Relaxed structures from a DFT study of these cases:
- Ru in place of one Ni atom in the top plane of the ferromagnetic Ni(100) surface
- Ru in place of one Ni atom 1.7 Å below the ferromagnetic Ni(100) surface
- Ru in place of one Ni atom 3.4 Å below the ferromagnetic Ni(100) surface
- Ru in place of one Ni atom 5.2 Å below the ferromagnetic Ni(100) surface

They can include metastable forms, forms that only their symmetry keeps from distorting, and reference structures, such as a clean host or a free molecule. Many lattices were held, and may come from another functional. Learned potentials proposed many of the starting structures, and made any amorphous part.

A slab (62 Ni and 1 Ru atoms, net moment 40.1 μB), relaxed in rev-vdW-DF2 with the first 18 atoms held:
63
Lattice="7.4071 0 0 0 7.4071 0 0 0 24" pbc="T T F"
Ni 0 0 5.5
Ni 2.469 0 5.5
Ni 4.938 0 5.5
Ni 0 2.469 5.5
Ni 2.469 2.469 5.5
Ni 4.938 2.469 5.5
Ni 0 4.938 5.5
Ni 2.469 4.938 5.5
Ni 4.938 4.938 5.5
Ni 1.234 1.234 7.246
Ni 3.704 1.234 7.246
Ni 6.173 1.234 7.246
Ni 1.234 3.704 7.246
Ni 3.704 3.704 7.246
Ni 6.173 3.704 7.246
Ni 1.234 6.173 7.246
Ni 3.704 6.173 7.246
Ni 6.173 6.173 7.246
Ni 0 0 8.999
Ni 2.469 0 8.999
Ni 4.938 0 9.001
Ni -0.001 2.468 8.998
Ni 2.47 2.468 8.998
Ni 4.938 2.469 8.999
Ni -0.001 4.939 8.998
Ni 2.47 4.939 8.998
Ni 4.938 4.938 8.999
Ni 1.235 1.234 10.749
Ni 1.235 3.704 10.739
Ni 3.705 3.704 10.749
Ni 6.172 3.704 10.749
Ni 1.235 6.173 10.749
Ni 3.704 1.235 10.75
Ni 6.173 1.235 10.75
Ni 3.704 6.173 10.75
Ni 6.173 6.172 10.75
Ni 0 0 12.5
Ni 2.47 0 12.5
Ni 4.939 0 12.495
Ni 0.004 2.473 12.491
Ni 2.465 2.473 12.491
Ni 4.938 2.468 12.5
Ni 0.004 4.934 12.491
Ni 2.465 4.934 12.491
Ni 4.938 4.939 12.5
Ni 1.235 1.24 14.253
Ni 3.703 1.236 14.261
Ni 6.174 1.236 14.262
Ni 1.235 3.704 14.266
Ni 3.699 3.704 14.253
Ni 6.177 3.704 14.253
Ni 1.235 6.168 14.253
Ni 3.703 6.171 14.261
Ni 6.174 6.171 14.261
Ni 0.016 0 15.965
Ni 2.456 0 15.965
Ni 2.471 2.468 15.962
Ni 4.939 2.483 15.965
Ni 7.406 2.468 15.962
Ni 2.471 4.94 15.962
Ni 4.939 4.924 15.965
Ni 7.406 4.94 15.962
Ru 4.94 0 16.07

A slab (62 Ni and 1 Ru atoms, net moment 39.4 μB), relaxed in rev-vdW-DF2 with the first 18 atoms held:
63
Lattice="7.4071 0 0 0 7.4071 0 0 0 24" pbc="T T F"
Ni 0 0 5.5
Ni 2.469 0 5.5
Ni 4.938 0 5.5
Ni 0 2.469 5.5
Ni 2.469 2.469 5.5
Ni 4.938 2.469 5.5
Ni 0 4.938 5.5
Ni 2.469 4.938 5.5
Ni 4.938 4.938 5.5
Ni 1.234 1.234 7.246
Ni 3.704 1.234 7.246
Ni 6.173 1.234 7.246
Ni 1.234 3.704 7.246
Ni 3.704 3.704 7.246
Ni 6.173 3.704 7.246
Ni 1.234 6.173 7.246
Ni 3.704 6.173 7.246
Ni 6.173 6.173 7.246
Ni 0 0 9.001
Ni 4.938 0 9
Ni 2.469 2.469 8.989
Ni 4.939 2.469 9
Ni 7.406 2.469 9
Ni 0 4.938 9
Ni 2.469 4.939 9
Ni 4.938 4.938 9
Ni 2.469 7.406 9
Ni 1.239 1.239 10.744
Ni 3.698 1.239 10.744
Ni 1.239 3.698 10.744
Ni 3.698 3.698 10.743
Ni 6.172 6.172 10.747
Ni 6.172 1.234 10.751
Ni 6.172 3.703 10.75
Ni 1.234 6.172 10.751
Ni 3.703 6.172 10.75
Ni 0.006 0.005 12.498
Ni 2.468 0.001 12.502
Ni 4.931 0.005 12.497
Ni 0.001 2.468 12.502
Ni 2.469 2.469 12.502
Ni 4.936 2.468 12.501
Ni 0.005 4.931 12.497
Ni 2.469 4.936 12.501
Ni 4.931 4.931 12.497
Ni 1.239 1.239 14.269
Ni 3.698 1.239 14.27
Ni 6.171 1.246 14.268
Ni 1.239 3.698 14.27
Ni 3.698 3.698 14.27
Ni 6.172 3.69 14.268
Ni 1.246 6.171 14.268
Ni 3.69 6.172 14.268
Ru 6.172 6.171 14.326
Ni 0.031 0.031 16.004
Ni 2.468 -0.001 15.964
Ni 4.905 0.031 16.005
Ni 0 2.468 15.964
Ni 2.468 2.468 15.973
Ni 4.937 2.468 15.964
Ni 0.031 4.905 16.005
Ni 2.468 4.937 15.964
Ni 4.905 4.905 16.005

A slab (62 Ni and 1 Ru atoms, net moment 39.6 μB), relaxed in rev-vdW-DF2 with the first 18 atoms held:
63
Lattice="7.4071 0 0 0 7.4071 0 0 0 24" pbc="T T F"
Ni 0 0 5.5
Ni 2.469 0 5.5
Ni 4.938 0 5.5
Ni 0 2.469 5.5
Ni 2.469 2.469 5.5
Ni 4.938 2.469 5.5
Ni 0 4.938 5.5
Ni 2.469 4.938 5.5
Ni 4.938 4.938 5.5
Ni 1.234 1.234 7.246
Ni 3.704 1.234 7.246
Ni 6.173 1.234 7.246
Ni 1.234 3.704 7.246
Ni 3.704 3.704 7.246
Ni 6.173 3.704 7.246
Ni 1.234 6.173 7.246
Ni 3.704 6.173 7.246
Ni 6.173 6.173 7.246
Ni 0 0 8.998
Ni 2.47 0 9
Ni 4.937 0 9
Ni 0 2.47 9
Ni 2.474 2.474 8.994
Ni 4.933 2.474 8.994
Ni 0 4.937 9
Ni 2.474 4.933 8.994
Ni 4.933 4.933 8.994
Ni 1.247 1.247 10.746
Ni 6.16 1.247 10.746
Ni 1.247 6.16 10.746
Ni 6.16 6.16 10.746
Ni 3.704 1.237 10.756
Ni 1.237 3.703 10.755
Ni 3.703 3.703 10.758
Ni 6.17 3.703 10.756
Ni 3.704 6.17 10.756
Ru 0 0 12.51
Ni 2.482 0 12.519
Ni 4.925 0 12.519
Ni 0 2.482 12.519
Ni 2.475 2.475 12.52
Ni 4.932 2.475 12.52
Ni 0 4.925 12.519
Ni 2.475 4.932 12.52
Ni 4.932 4.932 12.52
Ni 1.244 1.244 14.301
Ni 3.704 1.238 14.292
Ni 6.163 1.244 14.301
Ni 1.238 3.704 14.292
Ni 3.703 3.703 14.293
Ni 6.169 3.703 14.292
Ni 1.244 6.163 14.301
Ni 3.704 6.169 14.292
Ni 6.163 6.163 14.301
Ni 0 0 15.986
Ni 2.473 0 15.988
Ni 4.934 0 15.988
Ni 0 2.473 15.988
Ni 2.475 2.475 15.998
Ni 4.932 2.475 15.998
Ni 0 4.934 15.988
Ni 2.475 4.932 15.998
Ni 4.932 4.932 15.998

A slab (62 Ni and 1 Ru atoms, net moment 39.8 μB), relaxed in rev-vdW-DF2 with the first 18 atoms held:
63
Lattice="7.4071 0 0 0 7.4071 0 0 0 24" pbc="T T F"
Ni 0 0 5.5
Ni 2.469 0 5.5
Ni 4.938 0 5.5
Ni 0 2.469 5.5
Ni 2.469 2.469 5.5
Ni 4.938 2.469 5.5
Ni 0 4.938 5.5
Ni 2.469 4.938 5.5
Ni 4.938 4.938 5.5
Ni 1.234 1.234 7.246
Ni 3.704 1.234 7.246
Ni 6.173 1.234 7.246
Ni 1.234 3.704 7.246
Ni 3.704 3.704 7.246
Ni 6.173 3.704 7.246
Ni 1.234 6.173 7.246
Ni 3.704 6.173 7.246
Ni 6.173 6.173 7.246
Ni 2.48 0.01 8.999
Ni 4.938 0.001 9.009
Ni 7.397 0.011 8.999
Ni 2.47 2.469 9.009
Ni 4.938 2.469 9.008
Ni 7.406 2.469 9.009
Ni 2.48 4.927 8.999
Ni 4.938 4.937 9.009
Ni 7.397 4.928 8.999
Ni 1.234 1.248 10.773
Ni 3.709 1.24 10.771
Ni 6.167 1.24 10.771
Ni 1.234 3.691 10.773
Ni 3.709 3.698 10.772
Ni 6.167 3.698 10.771
Ru 1.234 6.173 10.777
Ni 3.716 6.173 10.773
Ni 6.159 6.173 10.773
Ni 2.481 0.013 12.548
Ni 4.938 0.004 12.535
Ni 7.394 0.013 12.548
Ni 2.472 2.469 12.536
Ni 4.938 2.469 12.533
Ni 7.404 2.469 12.535
Ni 2.482 4.925 12.548
Ni 4.938 4.935 12.536
Ni 7.394 4.926 12.548
Ni 1.234 1.237 14.299
Ni 3.711 1.243 14.31
Ni 6.164 1.243 14.309
Ni 1.234 3.702 14.299
Ni 3.711 3.696 14.31
Ni 6.165 3.696 14.31
Ni 1.234 6.173 14.302
Ni 3.705 6.173 14.299
Ni 6.17 6.173 14.299
Ni 2.469 0.001 15.988
Ni 7.406 0.001 15.988
Ni 0.001 2.469 15.994
Ni 2.466 2.469 15.993
Ni 4.938 2.469 16.015
Ni 2.469 4.938 15.988
Ni 4.938 4.941 15.993
Ni 7.406 4.938 15.988
Ni 4.938 7.406 15.994
